Relaxed structures: P63/mmc Co(0001) on Pnma TiSi(001)

9 cells of Co(0001) on 2 of TiSi(001), with [2-1-10] along [010]; the film is strained by +1.4% and −2.0% in the plane and +0.3% along its normal. The learned potential PET-MAD placed the film on the substrate, for up to three pairs of terminations. DFT then relaxed up to 6 Å on each side of the interface, with the rest of the substrate held and the rest of the film rigid, and the same atoms of each slab alone.

The interface (Co54Si20Ti20), relaxed in r2SCAN+rVV10:
94
Lattice="-7.2539 0 0 -3.6269 -6.4998 0 0 0 35.84" pbc="T T F"
Si -8.162 -6.284 6.51
Si -4.535 -6.284 6.51
Ti -6.35 -4.592 6.608
Ti -2.723 -4.592 6.608
Si -8.163 -2.946 7.434
Si -4.536 -2.946 7.434
Ti -6.349 -1.117 7.67
Ti -2.722 -1.117 7.67
Ti -8.162 -5.337 8.958
Ti -4.535 -5.337 8.958
Si -6.348 -3.519 8.992
Si -2.721 -3.519 8.992
Ti -8.161 -2.097 10.117
Ti -4.534 -2.097 10.117
Si -6.348 -0.286 10.069
Si -2.721 -0.286 10.069
Ti -6.347 -4.393 11.405
Ti -2.72 -4.393 11.405
Si -8.161 -6.214 11.488
Si -4.534 -6.214 11.488
Si -8.161 -2.964 12.538
Si -4.534 -2.964 12.538
Ti -6.345 -1.158 12.601
Ti -2.721 -1.158 12.601
Ti -8.16 -5.368 13.899
Ti -4.533 -5.358 13.905
Si -6.348 -3.557 13.993
Si -2.719 -3.557 13.993
Si -6.361 -0.289 15.002
Si -2.705 -0.289 15.002
Ti -8.16 -2.126 15.097
Ti -4.534 -2.123 15.1
Ti -6.293 -4.476 16.416
Ti -2.772 -4.476 16.416
Si -8.16 -6.268 16.516
Si -4.533 -6.228 16.645
Ti -6.396 -1.325 17.377
Ti -2.669 -1.327 17.376
Si -8.158 -3.195 17.492
Si -4.531 -2.999 17.54
Co -8.159 -6.341 18.968
Co -10.582 -6.34 19.328
Co -5.737 -6.341 19.328
Co -9.388 -4.152 19.278
Co -6.933 -4.153 19.28
Co -4.535 -4.292 19.372
Co -8.158 -1.955 19.431
Co -5.699 -2.075 19.494
Co -3.366 -2.075 19.494
Co -9.343 -5.617 21.223
Co -6.969 -5.617 21.224
Co -4.53 -5.646 21.333
Co -8.157 -3.455 21.284
Co -6.941 -1.276 21.345
Co -2.117 -1.277 21.344
Co -4.53 -1.208 21.333
Co -5.739 -3.492 21.37
Co -3.32 -3.492 21.371
Co -10.573 -6.396 23.357
Co -8.16 -6.391 23.381
Co -5.748 -6.396 23.357
Co -9.365 -4.244 23.356
Co -6.955 -4.244 23.355
Co -4.533 -4.239 23.403
Co -8.16 -2.075 23.362
Co -5.736 -2.075 23.366
Co -3.33 -2.075 23.366
Co -9.366 -5.647 25.338
Co -6.948 -5.647 25.338
Co -4.53 -5.647 25.338
Co -8.157 -3.481 25.338
Co -5.739 -3.481 25.338
Co -3.321 -3.481 25.338
Co -6.948 -1.314 25.338
Co -4.53 -1.314 25.338
Co -2.112 -1.314 25.338
Co -10.575 -6.369 27.345
Co -8.157 -6.369 27.345
Co -5.739 -6.369 27.345
Co -9.366 -4.203 27.345
Co -6.948 -4.203 27.345
Co -4.53 -4.203 27.345
Co -8.157 -2.036 27.345
Co -5.739 -2.036 27.345
Co -3.321 -2.036 27.345
Co -9.366 -5.647 29.352
Co -6.948 -5.647 29.352
Co -4.53 -5.647 29.352
Co -8.157 -3.481 29.352
Co -5.739 -3.481 29.352
Co -3.321 -3.481 29.352
Co -6.948 -1.314 29.352
Co -4.53 -1.314 29.352
Co -2.112 -1.314 29.352

The strained slab of P63/mmc Co(0001) alone (Co54), relaxed in r2SCAN+rVV10:
54
Lattice="-7.2539 0 0 -3.6269 -6.4998 0 0 0 23.04" pbc="T T F"
Co -10.581 -6.42 6.556
Co -8.163 -6.42 6.556
Co -5.745 -6.42 6.556
Co -9.372 -4.253 6.556
Co -6.954 -4.253 6.556
Co -4.536 -4.253 6.556
Co -8.163 -2.086 6.556
Co -5.745 -2.086 6.556
Co -3.327 -2.086 6.556
Co -9.371 -5.674 8.484
Co -6.954 -5.674 8.484
Co -4.536 -5.674 8.484
Co -8.162 -3.507 8.484
Co -5.745 -3.507 8.484
Co -3.327 -3.507 8.484
Co -6.953 -1.341 8.484
Co -4.536 -1.341 8.484
Co -2.118 -1.341 8.484
Co -10.584 -6.435 10.55
Co -8.166 -6.435 10.55
Co -5.748 -6.435 10.55
Co -9.375 -4.268 10.55
Co -6.957 -4.268 10.55
Co -4.539 -4.268 10.55
Co -8.166 -2.102 10.55
Co -5.748 -2.102 10.55
Co -3.33 -2.102 10.55
Co -9.372 -5.687 12.524
Co -6.954 -5.687 12.524
Co -4.537 -5.687 12.524
Co -8.163 -3.521 12.524
Co -5.745 -3.521 12.524
Co -3.328 -3.521 12.524
Co -6.954 -1.354 12.524
Co -4.537 -1.354 12.524
Co -2.119 -1.354 12.524
Co -10.581 -6.409 14.531
Co -8.163 -6.409 14.531
Co -5.745 -6.409 14.531
Co -9.372 -4.243 14.531
Co -6.954 -4.243 14.531
Co -4.537 -4.243 14.531
Co -8.163 -2.076 14.531
Co -5.745 -2.076 14.531
Co -3.327 -2.076 14.531
Co -9.372 -5.687 16.538
Co -6.954 -5.687 16.538
Co -4.537 -5.687 16.538
Co -8.163 -3.521 16.538
Co -5.745 -3.521 16.538
Co -3.328 -3.521 16.538
Co -6.954 -1.354 16.538
Co -4.537 -1.354 16.538
Co -2.119 -1.354 16.538
